Relaxed crystal structures

K2Na3B3 (P6/mmm), relaxed in r2SCAN:
{"group": "P6/mmm", "cell": {"a": 10.972, "c": 4.68}, "sites": [["K", "1a", 0, 0, 0], ["K", "3f", 0.5, 0, 0], ["Na", "6m", 0.1969, 0.3938, 0.5], ["B", "2c", "1/3", "2/3", 0], ["B", "4h", "1/3", "2/3", 0.3331]]}

K2Na3B3 (I4/mmm), relaxed in r2SCAN:
{"group": "I4/mmm", "cell": {"a": 4.267, "c": 58.969}, "sites": [["B", "8i", 0.3028, 0, 0], ["B", "4e", 0, 0, 0.019], ["Na", "4e", 0.5, 0.5, 0.0277], ["Na", "4e", 0, 0, 0.0659], ["Na", "4e", 0.5, 0.5, 0.1028], ["K", "4e", 0, 0, 0.1532], ["K", "4e", 0.5, 0.5, 0.2179]]}

K2Na3B3 (P-3m1), relaxed in r2SCAN:
{"group": "P-3m1", "cell": {"a": 5.385, "c": 22.279}, "sites": [["B", "6g", 0.3328, 0, 0], ["Na", "2d", "1/3", "2/3", 0.0865], ["Na", "2d", "1/3", "2/3", 0.9099], ["Na", "2c", 0, 0, 0.0903], ["K", "2d", "1/3", "2/3", 0.2572], ["K", "2d", "1/3", "2/3", 0.5784]]}

K2Na3B3 (P4mm), relaxed in r2SCAN:
{"group": "P4mm", "cell": {"a": 4.262, "c": 142.426}, "sites": [["B", "4e", 0.2962, 0, 0], ["B", "4e", 0.2962, 0, 0.0305], ["B", "4e", 0.3007, 0, 0.9705], ["B", "4e", 0.3012, 0, 0.0598], ["B", "4e", 0.3029, 0, 0.9414], ["B", "1a", 0, 0, 0.0092], ["B", "1a", 0, 0, 0.9911], ["B", "1a", 0, 0, 0.0214], ["B", "1a", 0, 0, 0.9793], ["B", "1a", 0, 0, 0.0392], ["B", "1a", 0, 0, 0.9619], ["B", "1a", 0, 0, 0.0514], ["B", "1a", 0, 0, 0.9496], ["B", "1a", 0, 0, 0.0678], ["B", "1a", 0, 0, 0.9336], ["K", "1b", 0.5, 0.5, 0.9848], ["K", "1b", 0.5, 0.5, 0.0453], ["K", "1b", 0.5, 0.5, 0.9563], ["Na", "1b", 0.5, 0.5, 0.0071], ["Na", "1b", 0.5, 0.5, 0.0232], ["Na", "1b", 0.5, 0.5, 0.0703], ["Na", "1a", 0, 0, 0.087], ["Na", "1b", 0.5, 0.5, 0.1029], ["Na", "1a", 0, 0, 0.1174], ["Na", "1b", 0.5, 0.5, 0.1321], ["Na", "1a", 0, 0, 0.1469], ["Na", "1b", 0.5, 0.5, 0.1617], ["Na", "1a", 0, 0, 0.1765], ["Na", "1b", 0.5, 0.5, 0.1912], ["Na", "1a", 0, 0, 0.206], ["Na", "1b", 0.5, 0.5, 0.2208], ["Na", "1a", 0, 0, 0.2356], ["Na", "1b", 0.5, 0.5, 0.2503], ["Na", "1a", 0, 0, 0.2648], ["K", "1b", 0.5, 0.5, 0.2857], ["K", "1a", 0, 0, 0.3126], ["K", "1b", 0.5, 0.5, 0.3394], ["K", "1a", 0, 0, 0.3663], ["K", "1b", 0.5, 0.5, 0.3932], ["K", "1a", 0, 0, 0.4201], ["K", "1b", 0.5, 0.5, 0.447], ["K", "1a", 0, 0, 0.4739], ["K", "1b", 0.5, 0.5, 0.5007], ["K", "1a", 0, 0, 0.5276], ["K", "1b", 0.5, 0.5, 0.5545], ["K", "1a", 0, 0, 0.5814], ["K", "1b", 0.5, 0.5, 0.6083], ["K", "1a", 0, 0, 0.6352], ["K", "1b", 0.5, 0.5, 0.6621], ["K", "1a", 0, 0, 0.6889], ["K", "1b", 0.5, 0.5, 0.7158], ["Na", "1a", 0, 0, 0.7367], ["Na", "1b", 0.5, 0.5, 0.7512], ["Na", "1a", 0, 0, 0.766], ["Na", "1b", 0.5, 0.5, 0.7808], ["Na", "1a", 0, 0, 0.7956], ["Na", "1b", 0.5, 0.5, 0.8103], ["Na", "1a", 0, 0, 0.8251], ["Na", "1b", 0.5, 0.5, 0.8398], ["Na", "1a", 0, 0, 0.8546], ["Na", "1b", 0.5, 0.5, 0.8694], ["Na", "1a", 0, 0, 0.8842], ["Na", "1b", 0.5, 0.5, 0.8987], ["Na", "1a", 0, 0, 0.9143], ["Na", "1b", 0.5, 0.5, 0.9309]]}

K2Na3B3 (Cmce), relaxed in r2SCAN:
{"group": "Cmce", "cell": {"a": 114.273, "b": 6.075, "c": 6.065}, "sites": [["B", "8d", 0.0081, 0, 0], ["B", "8d", 0.029, 0, 0], ["B", "16g", 0.0187, 0.14, 0.1572], ["B", "16g", 0.0187, 0.843, 0.1401], ["Na", "8f", 0, 0.1394, 0.6388], ["Na", "8d", 0.5323, 0, 0], ["Na", "8d", 0.0527, 0, 0], ["Na", "8d", 0.5727, 0, 0], ["Na", "8d", 0.0903, 0, 0], ["Na", "8d", 0.608, 0, 0], ["K", "8d", 0.1338, 0, 0], ["K", "8d", 0.667, 0, 0], ["K", "8d", 0.2002, 0, 0], ["K", "8d", 0.7334, 0, 0]]}

K2Na3B3 (P4/mmm), no spin, relaxed in r2SCAN:
{"group": "P4/mmm", "cell": {"a": 4.278, "c": 57.485}, "sites": [["K", "1c", 0.5, 0.5, 0], ["B", "2g", 0, 0, 0.0158], ["B", "8s", 0.3019, 0, 0.036], ["B", "2g", 0, 0, 0.0556], ["Na", "2h", 0.5, 0.5, 0.062], ["Na", "2g", 0, 0, 0.1025], ["Na", "2h", 0.5, 0.5, 0.1416], ["Na", "2g", 0, 0, 0.1774], ["Na", "2h", 0.5, 0.5, 0.2137], ["Na", "2g", 0, 0, 0.2494], ["K", "2h", 0.5, 0.5, 0.3009], ["K", "2g", 0, 0, 0.3672], ["K", "2h", 0.5, 0.5, 0.4336], ["K", "1b", 0, 0, 0.5]]}

K2Na3B3 (P4/mmm), relaxed in r2SCAN:
{"group": "P4/mmm", "cell": {"a": 4.338, "c": 52.565}, "sites": [["K", "1c", 0.5, 0.5, 0], ["B", "2g", 0, 0, 0.0167], ["B", "8s", 0.2938, 0, 0.04], ["B", "2g", 0, 0, 0.0638], ["Na", "2h", 0.5, 0.5, 0.0587], ["Na", "4i", 0, 0.5, 0.0986], ["Na", "2g", 0, 0, 0.1538], ["Na", "2h", 0.5, 0.5, 0.1897], ["Na", "2g", 0, 0, 0.2285], ["K", "2h", 0.5, 0.5, 0.2844], ["K", "2g", 0, 0, 0.3561], ["K", "2h", 0.5, 0.5, 0.428], ["K", "1b", 0, 0, 0.5]]}

K2Na3B3 (Pmmm), relaxed in r2SCAN:
{"group": "Pmmm", "cell": {"a": 4.276, "b": 4.329, "c": 54.705}, "sites": [["K", "1f", 0.5, 0.5, 0], ["B", "2q", 0, 0, 0.0164], ["B", "4w", 0.2984, 0, 0.0382], ["B", "4u", 0, 0.2978, 0.0378], ["B", "2q", 0, 0, 0.0596], ["Na", "2t", 0.5, 0.5, 0.06], ["Na", "2s", 0.5, 0, 0.0937], ["Na", "2r", 0, 0.5, 0.1266], ["Na", "2s", 0.5, 0, 0.1647], ["Na", "2r", 0, 0.5, 0.2019], ["Na", "2s", 0.5, 0, 0.2384], ["K", "2r", 0, 0.5, 0.2917], ["K", "2s", 0.5, 0, 0.3611], ["K", "2r", 0, 0.5, 0.4306], ["K", "1d", 0.5, 0, 0.5]]}

K2Na3B3 (P-4m2), relaxed in r2SCAN:
{"group": "P-4m2", "cell": {"a": 4.26, "c": 140.594}, "sites": [["B", "4j", 0.3008, 0, 0], ["B", "2e", 0, 0, 0.0089], ["B", "2e", 0, 0, 0.0209], ["B", "4j", 0.3008, 0, 0.0298], ["B", "4j", 0.3009, 0, 0.9702], ["B", "2e", 0, 0, 0.0385], ["B", "2e", 0, 0, 0.0509], ["B", "4j", 0.2994, 0, 0.0595], ["B", "4j", 0.3, 0, 0.9406], ["B", "2e", 0, 0, 0.0677], ["K", "2f", 0.5, 0.5, 0.0149], ["K", "2f", 0.5, 0.5, 0.0442], ["Na", "2f", 0.5, 0.5, 0.0681], ["Na", "2g", 0.5, 0, 0.0818], ["Na", "2g", 0, 0.5, 0.0954], ["Na", "2g", 0.5, 0, 0.1104], ["Na", "2g", 0, 0.5, 0.1254], ["Na", "2g", 0.5, 0, 0.1403], ["Na", "2g", 0, 0.5, 0.1552], ["Na", "2g", 0.5, 0, 0.1702], ["Na", "2g", 0, 0.5, 0.1851], ["Na", "2g", 0.5, 0, 0.2], ["Na", "2g", 0, 0.5, 0.215], ["Na", "2g", 0.5, 0, 0.2299], ["Na", "2g", 0, 0.5, 0.2449], ["Na", "2g", 0.5, 0, 0.2599], ["Na", "2g", 0, 0.5, 0.2745], ["K", "2g", 0.5, 0, 0.2956], ["K", "2g", 0, 0.5, 0.3229], ["K", "2g", 0.5, 0, 0.3501], ["K", "2g", 0, 0.5, 0.3774], ["K", "2g", 0.5, 0, 0.4046], ["K", "2g", 0, 0.5, 0.4319], ["K", "2g", 0.5, 0, 0.4591], ["K", "2g", 0, 0.5, 0.4864]]}

K2Na3B3 (P-4m2), relaxed in r2SCAN:
{"group": "P-4m2", "cell": {"a": 4.255, "c": 143.895}, "sites": [["B", "4j", 0.294, 0, 0], ["B", "2e", 0, 0, 0.0091], ["B", "2e", 0, 0, 0.0213], ["B", "4j", 0.2952, 0, 0.0304], ["B", "4j", 0.2953, 0, 0.9696], ["B", "2e", 0, 0, 0.0389], ["B", "2e", 0, 0, 0.0507], ["B", "4j", 0.2988, 0, 0.0591], ["B", "4j", 0.2994, 0, 0.941], ["B", "2e", 0, 0, 0.0673], ["Na", "2f", 0.5, 0.5, 0.0089], ["Na", "2f", 0.5, 0.5, 0.0244], ["Na", "2f", 0.5, 0.5, 0.0452], ["Na", "2f", 0.5, 0.5, 0.0676], ["Na", "2g", 0.5, 0, 0.0812], ["Na", "2g", 0, 0.5, 0.0948], ["Na", "2g", 0.5, 0, 0.1095], ["Na", "2g", 0, 0.5, 0.1242], ["Na", "2g", 0.5, 0, 0.1389], ["Na", "2g", 0, 0.5, 0.1535], ["Na", "2g", 0.5, 0, 0.1681], ["Na", "2g", 0, 0.5, 0.1828], ["Na", "2g", 0.5, 0, 0.1975], ["Na", "2g", 0, 0.5, 0.212], ["Na", "2g", 0.5, 0, 0.2264], ["K", "2g", 0, 0.5, 0.247], ["K", "2g", 0.5, 0, 0.2737], ["K", "2g", 0, 0.5, 0.3003], ["K", "2g", 0.5, 0, 0.3269], ["K", "2g", 0, 0.5, 0.3535], ["K", "2g", 0.5, 0, 0.3802], ["K", "2g", 0, 0.5, 0.4068], ["K", "2g", 0.5, 0, 0.4334], ["K", "2g", 0, 0.5, 0.4601], ["K", "2g", 0.5, 0, 0.4867]]}

KB6 (Pm-3m), no spin, relaxed in r2SCAN:
{"group": "Pm-3m", "cell": {"a": 4.211}, "sites": [["K", "1b", 0.5, 0.5, 0.5], ["B", "6e", 0.301, 0, 0]]}

K2Na3B3 (I4/mmm), relaxed in r2SCAN:
{"group": "I4/mmm", "cell": {"a": 4.257, "c": 59.913}, "sites": [["B", "8i", 0.3027, 0, 0], ["B", "4e", 0, 0, 0.0187], ["Na", "4e", 0.5, 0.5, 0.0271], ["Na", "4e", 0, 0, 0.0649], ["K", "4e", 0.5, 0.5, 0.1167], ["Na", "4e", 0, 0, 0.1675], ["K", "4e", 0.5, 0.5, 0.2179]]}

K2Na3B3 (P-3m1), relaxed in r2SCAN:
{"group": "P-3m1", "cell": {"a": 5.007, "c": 52.119}, "sites": [["B", "6i", 0.114, 0.886, 0.9743], ["B", "6i", 0.1934, 0.8066, 0.0058], ["Na", "2d", "1/3", "2/3", 0.0524], ["Na", "2d", "1/3", "2/3", 0.9359], ["Na", "2c", 0, 0, 0.095], ["Na", "2d", "1/3", "2/3", 0.1267], ["Na", "2d", "1/3", "2/3", 0.8438], ["Na", "2c", 0, 0, 0.1903], ["K", "2d", "1/3", "2/3", 0.2456], ["K", "2d", "1/3", "2/3", 0.6814], ["K", "2c", 0, 0, 0.3911], ["K", "2d", "1/3", "2/3", 0.4635]]}

K2Na3B3 (P-1), relaxed in r2SCAN:
{"group": "P-1", "cell": {"a": 4.778, "b": 5.799, "c": 37.684, "alpha": 92.86, "beta": 90.05, "gamma": 90.04}, "sites": [["K", "2i", 0.2547, 0.3533, 0.3298], ["K", "2i", 0.251, 0.746, 0.4744], ["K", "2i", 0.2455, 0.1415, 0.6134], ["K", "2i", 0.2474, 0.1687, 0.751], ["Na", "2i", 0.2521, 0.3211, 0.2154], ["Na", "2i", 0.2493, 0.225, 0.9257], ["Na", "2i", 0.2507, 0.2744, 0.0737], ["Na", "2i", 0.2486, 0.7017, 0.8543], ["Na", "2i", 0.25, 0.7501, -0.0001], ["Na", "2i", 0.2514, 0.8002, 0.1503], ["B", "2i", -0.0401, 0.3714, 0.4094], ["B", "2i", 0.2067, 0.7593, 0.5546], ["B", "2i", 0.1264, 0.2339, 0.4449], ["B", "2i", 0.3738, 0.6288, 0.5906], ["B", "2i", 0.2932, 0.3719, 0.4096], ["B", "2i", 0.54, 0.7649, 0.5549]]}

K2Na3B3 (I4/mmm), no spin, relaxed in r2SCAN:
{"group": "I4/mmm", "cell": {"a": 4.352, "c": 50.374}, "sites": [["B", "8i", 0.3034, 0, 0], ["B", "4e", 0, 0, 0.0214], ["K", "4e", 0.5, 0.5, 0.0391], ["K", "4e", 0, 0, 0.097], ["Na", "4e", 0.5, 0.5, 0.1511], ["Na", "4e", 0, 0, 0.1899], ["Na", "4e", 0.5, 0.5, 0.2299]]}
